Relaxed surfaces of Cu3Al (Fm-3m)

Miller indices refer to the conventional cell with roughly a = 5.8 Å. A slab's termination, or an adsorbate's site, needn't be the most stable one. Unless it was free, the lattice is the bulk crystal's, which may come from another functional.

A (110) slab (7 Al and 21 Cu atoms), relaxed in r2SCAN:
28
Lattice="4.0882 0 0 0 5.7816 0 0 0 26.4046" pbc="T T F"
Al 0 2.891 6.964
Cu 2.044 1.498 7.12
Cu 2.044 4.284 7.12
Cu 0 0 7.151
Al 2.044 0 9.089
Cu 0 1.494 9.103
Cu 0 4.288 9.103
Cu 2.044 2.891 9.201
Cu 0 0 11.118
Cu 2.044 1.424 11.173
Al 0 2.891 11.169
Cu 2.044 4.358 11.173
Al 2.044 0 13.202
Cu 0 1.427 13.202
Cu 2.044 2.891 13.202
Cu 0 4.354 13.202
Cu 2.044 1.424 15.232
Al 0 2.891 15.235
Cu 2.044 4.358 15.232
Cu 0 0 15.286
Cu 2.044 2.891 17.204
Al 2.044 0 17.315
Cu 0 1.494 17.302
Cu 0 4.288 17.302
Cu 0 0 19.253
Cu 2.044 1.498 19.285
Cu 2.044 4.284 19.285
Al 0 2.891 19.441

A (211) slab (9 Al and 27 Cu atoms), relaxed in r2SCAN:
36
Lattice="4.0882 0 0 0 10.014 0 0 0 23.5813" pbc="T T F"
Cu 2.044 2.346 7.346
Al 2.044 4.833 7.286
Cu 2.044 7.322 7.316
Cu 2.044 9.817 7.336
Al 0 1.103 7.969
Cu 0 8.598 8.017
Cu 0 3.62 8.053
Cu 0 6.125 8.072
Cu 2.044 1.034 9.497
Cu 2.044 3.528 9.523
Cu 2.044 6.017 9.514
Al 2.044 8.509 9.469
Cu 0 2.417 10.479
Al 0 4.936 10.534
Cu 0 7.444 10.542
Cu 0 9.954 10.531
Al 2.044 1.669 11.791
Cu 2.044 4.183 11.812
Cu 2.044 6.676 11.791
Cu 2.044 9.169 11.769
Cu 0 3.399 13.05
Cu 0 5.908 13.039
Al 0 8.416 13.048
Cu 0 0.921 13.102
Cu 2.044 2.304 14.084
Al 2.044 4.843 14.113
Cu 2.044 7.335 14.068
Cu 2.044 9.824 14.058
Cu 0 7.227 15.509
Cu 0 9.732 15.528
Al 0 2.235 15.613
Cu 0 4.754 15.564
Cu 2.044 0.992 16.235
Cu 2.044 3.535 16.245
Cu 2.044 6.03 16.266
Al 2.044 8.519 16.296

A (331) slab (16 Al and 48 Cu atoms), relaxed in r2SCAN with the first 22 atoms held:
64
Lattice="8.1764 0 0 2.0441 8.91 0 0 0 24.7511" pbc="T T F"
Cu 2.044 2.345 10.718
Cu 6.132 2.345 10.718
Cu 4.088 0.938 11.049
Cu 8.176 0.938 11.049
Cu 4.088 8.441 11.381
Cu 8.176 8.441 11.381
Al 2.044 7.034 11.712
Al 6.132 7.034 11.712
Cu 4.088 5.627 12.044
Cu 8.176 5.627 12.044
Cu 2.044 4.221 12.376
Cu 6.132 4.221 12.376
Cu 4.088 2.814 12.707
Cu 8.176 2.814 12.707
Al 2.044 1.407 13.039
Al 6.132 1.407 13.039
Cu 0 0 13.37
Cu 4.088 0 13.37
Cu 4.088 7.503 13.702
Cu 8.176 7.503 13.702
Cu 2.044 6.096 14.034
Cu 6.132 6.096 14.034
Cu 2.047 8.738 7.349
Al 2.043 6.006 7.598
Cu 4.105 7.334 7.57
Cu 8.163 7.336 7.572
Al 6.136 5.933 7.778
Cu 4.066 4.695 8.084
Cu 8.2 4.679 8.083
Cu 2.062 3.327 8.455
Cu 6.117 3.332 8.451
Cu 8.177 1.99 8.655
Cu 4.09 1.91 8.766
Al 1.997 0.549 8.926
Al 6.182 0.552 8.931
Cu 6.133 8.094 9.144
Cu 2.045 7.871 9.49
Cu 4.172 6.567 9.823
Cu 8.094 6.564 9.82
Cu 2.043 5.234 10.035
Cu 6.134 5.13 10.143
Al 4.069 3.764 10.369
Al 8.196 3.754 10.375
Al 4.107 4.677 14.382
Al 8.157 4.687 14.376
Cu 2.042 3.311 14.608
Cu 6.134 3.207 14.716
Cu 4.005 1.874 14.928
Cu 8.258 1.877 14.932
Cu 6.132 0.57 15.261
Cu 2.044 0.347 15.607
Al 1.995 7.889 15.82
Al 6.18 7.892 15.825
Cu 4.087 6.531 15.985
Cu 8.176 6.451 16.096
Cu 2.059 5.109 16.3
Cu 6.115 5.114 16.296
Cu 4.111 3.746 16.667
Cu 8.152 3.762 16.668
Al 2.04 2.508 16.973
Cu 4.072 1.107 17.182
Cu 8.19 1.105 17.179
Al 6.134 2.436 17.153
Cu 8.174 8.613 17.402

A (111) slab (10 Al and 30 Cu atoms), relaxed in r2SCAN with the first 18 atoms held:
40
Lattice="4.0882 0 0 0 7.081 0 0 0 30.83" pbc="T T F"
Al 0 0 12.077
Al 2.044 3.54 12.077
Cu 0 2.36 12.912
Cu 2.044 5.901 12.912
Cu 2.044 1.18 13.746
Cu 0 4.721 13.746
Cu 0 0 14.581
Cu 2.044 3.54 14.581
Al 0 2.36 15.415
Al 2.044 5.901 15.415
Cu 2.044 1.18 16.25
Cu 0 4.721 16.25
Cu 0 0 17.084
Cu 2.044 3.54 17.084
Cu 0 2.36 17.919
Cu 2.044 5.901 17.919
Al 2.044 1.18 18.753
Al 0 4.721 18.753
Cu 0 6.908 7.373
Cu 2.044 5.632 7.86
Cu 0 2.26 8.115
Al 2.044 0.952 8.464
Al 0 4.688 8.781
Cu 2.044 3.372 9.31
Cu 0 0.054 9.719
Cu 2.044 5.799 10.374
Cu 0 2.447 10.504
Cu 2.044 1.151 11.112
Cu 0 4.752 11.291
Cu 0 7.05 19.539
Cu 2.044 3.57 19.718
Cu 0 2.273 20.326
Cu 2.044 6.003 20.456
Cu 0 4.667 21.111
Cu 2.044 1.348 21.52
Al 0 0.033 22.049
Al 2.044 3.769 22.366
Cu 0 2.46 22.715
Cu 2.044 6.17 22.97
Cu 0 4.894 23.457
